Relaxed structures: Fm-3m Pd(100) on P4/nmm WO3(001)

4 cells of Pd(100) on 1 of WO3(001), with [01-1] along [100]; the film is strained by −3.8% and −3.8% in the plane and +5.4% along its normal. The learned potential PET-MAD placed the film on the substrate, for up to three pairs of terminations. DFT then relaxed up to 6 Å on each side of the interface, with the rest of the substrate held and the rest of the film rigid, and the same atoms of each slab alone.

The strained slab of Fm-3m Pd(100) alone (Pd24), relaxed in r2SCAN+rVV10:
24
Lattice="5.3025 0 0 0 5.3025 0 0 0 24" pbc="T T F"
Pd 1.303 0.255 6.88
Pd 3.954 0.255 6.88
Pd 1.303 2.906 6.88
Pd 3.954 2.906 6.88
Pd 2.628 1.581 8.912
Pd 5.279 1.581 8.912
Pd 2.628 4.232 8.912
Pd 5.279 4.232 8.912
Pd 1.302 0.255 10.961
Pd 3.953 0.255 10.961
Pd 1.302 2.906 10.961
Pd 3.953 2.906 10.961
Pd 2.628 1.581 13.019
Pd 5.279 1.581 13.019
Pd 2.628 4.232 13.019
Pd 5.279 4.232 13.019
Pd 1.302 0.253 15.065
Pd 3.953 0.253 15.065
Pd 1.302 2.904 15.065
Pd 3.953 2.904 15.065
Pd 2.628 1.579 17.1
Pd 5.279 1.579 17.1
Pd 2.628 4.23 17.1
Pd 5.279 4.23 17.1
